Relaxed surfaces of Ta3Mo4 (I4/mmm)

Miller indices refer to the conventional cell with roughly a = 3.2 Å, c = 22.6 Å. A slab's termination, or an adsorbate's site, needn't be the most stable one. Unless it was free, the lattice is the bulk crystal's, which may come from another functional.

A (110) slab (16 Mo and 12 Ta atoms), relaxed in RPBE:
28
Lattice="4.5681 0 0 -2.2841 11.3706 0 0 0 21.7522" pbc="T T F"
Ta 0 0 7.537
Mo 2.284 1.649 7.464
Ta 0 3.227 7.535
Ta 2.284 8.144 7.535
Mo 0 9.721 7.464
Mo 2.284 4.955 7.563
Mo 0 6.416 7.563
Ta 2.284 0 9.71
Mo 0 1.638 9.728
Ta 2.284 3.237 9.722
Mo 0 4.923 9.732
Mo 2.284 6.448 9.732
Ta 0 8.134 9.722
Mo 2.284 9.733 9.728
Ta 0 0 12.042
Mo 2.284 1.638 12.024
Ta 0 3.237 12.03
Mo 2.284 4.923 12.02
Mo 0 6.448 12.02
Ta 2.284 8.134 12.03
Mo 0 9.733 12.024
Ta 2.284 0 14.215
Ta 2.284 3.227 14.217
Mo 0 4.955 14.189
Mo 2.284 6.416 14.189
Ta 0 8.144 14.217
Mo 0 1.649 14.288
Mo 2.284 9.721 14.288

A (110) slab with O added as an adsorbate (32 Mo, 1 O and 24 Ta atoms), relaxed in RPBE with the first 28 atoms held:
57
Lattice="9.1362 0 0 -2.2841 11.3706 0 0 0 21.7522" pbc="T T F"
Mo 2.284 1.649 6.214
Mo 6.852 1.649 6.214
Mo 0 9.721 6.214
Mo 4.568 9.721 6.214
Ta 0 0 6.287
Ta 4.568 0 6.287
Ta 0 3.227 6.285
Ta 4.568 3.227 6.285
Mo 2.284 4.955 6.313
Mo 6.853 4.955 6.313
Mo 0 6.416 6.313
Mo 4.568 6.416 6.313
Ta 2.284 8.144 6.285
Ta 6.852 8.144 6.285
Ta 2.284 0 8.46
Ta 6.852 0 8.46
Mo 0 1.638 8.478
Mo 4.568 1.638 8.478
Ta 2.284 3.237 8.472
Ta 6.852 3.237 8.472
Mo 0 4.923 8.482
Mo 4.568 4.923 8.482
Mo 2.284 6.448 8.482
Mo 6.852 6.448 8.482
Ta 0 8.134 8.472
Ta 4.568 8.134 8.472
Mo 2.284 9.733 8.478
Mo 6.852 9.733 8.478
Ta 0.001 0.004 10.803
Ta 4.565 0.001 10.804
Mo 6.849 1.637 10.776
Mo 2.287 1.651 10.762
Ta 0.002 3.233 10.783
Ta 4.569 3.234 10.775
Mo 2.286 4.924 10.771
Mo 6.851 4.923 10.768
Mo 0.004 6.437 10.758
Mo 4.568 6.448 10.772
Ta 2.282 8.133 10.79
Ta 6.85 8.135 10.79
Mo 0 9.731 10.791
Mo 4.565 9.732 10.775
Mo 4.576 4.936 12.936
Mo 0.01 4.96 12.925
Mo 2.284 6.418 12.946
Mo 6.85 6.413 12.929
Ta 2.269 0.01 13.034
Mo -0.008 1.646 13.031
Mo 4.571 1.637 13.039
Ta 2.298 3.217 12.953
Ta 6.843 3.241 12.965
Ta 0 8.13 13.023
Ta 4.559 8.149 12.983
Mo 6.795 9.72 13.046
Ta 4.572 11.351 12.976
Mo 2.355 9.723 13.051
O -0.276 9.734 14.209

A (110) slab with O added as an adsorbate (32 Mo, 1 O and 24 Ta atoms), relaxed in RPBE with the first 28 atoms held:
57
Lattice="9.1362 0 0 -2.2841 11.3706 0 0 0 21.7522" pbc="T T F"
Mo 2.284 1.649 6.214
Mo 6.852 1.649 6.214
Mo 0 9.721 6.214
Mo 4.568 9.721 6.214
Ta 0 0 6.287
Ta 4.568 0 6.287
Ta 0 3.227 6.285
Ta 4.568 3.227 6.285
Mo 2.284 4.955 6.313
Mo 6.853 4.955 6.313
Mo 0 6.416 6.313
Mo 4.568 6.416 6.313
Ta 2.284 8.144 6.285
Ta 6.852 8.144 6.285
Ta 2.284 0 8.46
Ta 6.852 0 8.46
Mo 0 1.638 8.478
Mo 4.568 1.638 8.478
Ta 2.284 3.237 8.472
Ta 6.852 3.237 8.472
Mo 0 4.923 8.482
Mo 4.568 4.923 8.482
Mo 2.284 6.448 8.482
Mo 6.852 6.448 8.482
Ta 0 8.134 8.472
Ta 4.568 8.134 8.472
Mo 2.284 9.733 8.478
Mo 6.852 9.733 8.478
Mo 2.284 1.639 10.788
Mo 6.852 1.638 10.78
Ta 0.002 3.236 10.791
Ta 4.569 3.236 10.791
Mo 2.283 4.937 10.755
Mo 6.851 4.922 10.772
Mo -0.001 6.445 10.771
Mo 4.57 6.449 10.768
Ta 2.284 8.138 10.782
Ta 6.851 8.136 10.775
Mo -0.001 9.717 10.759
Mo 4.569 9.736 10.776
Ta -2.281 11.369 10.804
Ta 2.28 11.368 10.804
Mo 0.001 4.952 12.94
Mo 4.571 4.956 12.937
Mo 2.283 6.414 12.925
Mo 6.845 6.432 12.935
Ta 6.848 0.023 12.977
Ta 6.855 3.217 12.983
Ta 2.279 3.251 13.018
Ta 4.577 8.132 12.965
Ta -0.006 8.151 12.952
Mo 2.289 9.728 13.037
Mo 6.847 9.729 13.033
Ta 0.005 11.352 13.031
Mo -0.049 1.645 13.054
Mo 4.62 1.653 13.052
O 2.283 1.635 14.211

A (107) slab (16 Mo and 12 Ta atoms), relaxed in RPBE:
28
Lattice="3.2301 0 0 -1.6151 16.0345 0 0 0 21.8515" pbc="T T F"
Mo 0 9.206 7.51
Mo 0 13.806 7.526
Ta 0 0.027 7.558
Mo 1.615 2.374 7.64
Mo -0.001 4.55 7.577
Ta 1.616 6.915 7.573
Ta 1.615 11.496 7.557
Mo 1.615 0.07 9.804
Mo 0 2.289 9.763
Ta 1.615 4.632 9.794
Mo 0 6.916 9.766
Ta 1.615 9.208 9.757
Mo 0 11.509 9.771
Ta 1.615 13.788 9.755
Mo 0 0.022 12.047
Ta 1.615 2.339 12.096
Mo 0 4.618 12.081
Ta 1.615 6.918 12.095
Mo 0 9.211 12.085
Ta 1.616 11.495 12.057
Mo 0 13.838 12.089
Mo 1.615 13.752 14.212
Ta 1.615 0.065 14.293
Mo 0 2.32 14.326
Ta 1.615 4.631 14.295
Mo 0 6.92 14.341
Ta 1.615 9.212 14.279
Mo 0.001 11.577 14.275

A (107) slab with O added as an adsorbate (32 Mo, 1 O and 24 Ta atoms), relaxed in RPBE with the first 28 atoms held:
57
Lattice="6.4603 0 0 -1.6151 16.0345 0 0 0 21.8515" pbc="T T F"
Ta 0 0.027 6.308
Ta 3.23 0.027 6.308
Mo -0.001 4.55 6.327
Mo 3.229 4.55 6.327
Ta 1.616 6.915 6.323
Ta 4.846 6.915 6.323
Mo 0 9.206 6.26
Mo 3.23 9.206 6.26
Ta 1.615 11.496 6.307
Ta 4.845 11.496 6.307
Mo 0 13.806 6.276
Mo 3.23 13.806 6.276
Mo 1.615 2.374 6.39
Mo 4.845 2.374 6.39
Mo 0 2.289 8.513
Mo 3.23 2.289 8.513
Ta 1.615 4.632 8.544
Ta 4.845 4.632 8.544
Mo 0 6.916 8.516
Mo 3.23 6.916 8.516
Ta 1.615 9.208 8.507
Ta 4.845 9.208 8.507
Mo 0 11.509 8.521
Mo 3.23 11.509 8.521
Ta 1.615 13.788 8.505
Ta 4.845 13.788 8.505
Mo 1.615 0.07 8.554
Mo 4.845 0.07 8.554
Mo 0 0.015 10.791
Mo 3.23 0.011 10.793
Mo 0 4.62 10.846
Mo 3.23 4.621 10.801
Ta 4.841 6.92 10.85
Mo 0 9.219 10.824
Mo 3.231 9.213 10.826
Ta 1.616 11.498 10.797
Ta 4.844 11.499 10.798
Mo 0 13.837 10.829
Mo 3.229 13.835 10.828
Ta 1.62 2.336 10.853
Ta 4.84 2.336 10.854
Ta 1.62 6.921 10.851
Ta 1.596 0.033 13.046
Ta 4.86 0.03 13.047
Mo 3.228 2.292 13.039
Ta 1.601 9.234 13.03
Ta 4.86 9.229 13.029
Mo 0.007 11.581 13.016
Mo 3.226 11.579 13.021
Mo 1.618 13.751 12.965
Mo 4.839 13.753 12.96
Mo 0 2.252 13.078
Ta 1.626 4.622 13.089
Ta 4.836 4.624 13.087
Mo 3.233 6.938 13.093
Mo 0.001 7.042 13.092
O 0 4.233 14.245

A (107) slab with O added as an adsorbate (32 Mo, 1 O and 24 Ta atoms), relaxed in RPBE with the first 28 atoms held:
57
Lattice="6.4603 0 0 -1.6151 16.0345 0 0 0 21.8515" pbc="T T F"
Ta 0 0.027 6.308
Ta 3.23 0.027 6.308
Mo -0.001 4.55 6.327
Mo 3.229 4.55 6.327
Ta 1.616 6.915 6.323
Ta 4.846 6.915 6.323
Mo 0 9.206 6.26
Mo 3.23 9.206 6.26
Ta 1.615 11.496 6.307
Ta 4.845 11.496 6.307
Mo 0 13.806 6.276
Mo 3.23 13.806 6.276
Mo 1.615 2.374 6.39
Mo 4.845 2.374 6.39
Mo 0 2.289 8.513
Mo 3.23 2.289 8.513
Ta 1.615 4.632 8.544
Ta 4.845 4.632 8.544
Mo 0 6.916 8.516
Mo 3.23 6.916 8.516
Ta 1.615 9.208 8.507
Ta 4.845 9.208 8.507
Mo 0 11.509 8.521
Mo 3.23 11.509 8.521
Ta 1.615 13.788 8.505
Ta 4.845 13.788 8.505
Mo 1.615 0.07 8.554
Mo 4.845 0.07 8.554
Mo 0 0.023 10.789
Mo 3.231 0.024 10.789
Ta 1.615 2.335 10.836
Ta 4.845 2.337 10.836
Mo -0.001 4.608 10.82
Mo 3.229 4.614 10.823
Mo 0 9.21 10.847
Mo 3.23 9.21 10.811
Ta 1.622 11.5 10.815
Ta 4.839 11.5 10.814
Mo 0.001 13.845 10.828
Mo 3.231 13.847 10.83
Ta 1.619 6.916 10.852
Ta 4.84 6.915 10.854
Ta 1.62 0.059 13.037
Ta 4.841 0.067 13.042
Ta 1.604 4.604 13.043
Ta 4.853 4.599 13.044
Mo 3.233 11.616 12.993
Mo 0.001 11.672 13.048
Mo 1.603 13.784 12.971
Mo 4.859 13.78 12.969
Mo -0.004 2.308 13.07
Mo 3.234 2.32 13.069
Mo 0 6.8 13.077
Mo 3.227 6.908 13.102
Ta 1.608 9.222 13.073
Ta 4.852 9.225 13.075
O 0 9.805 14.208
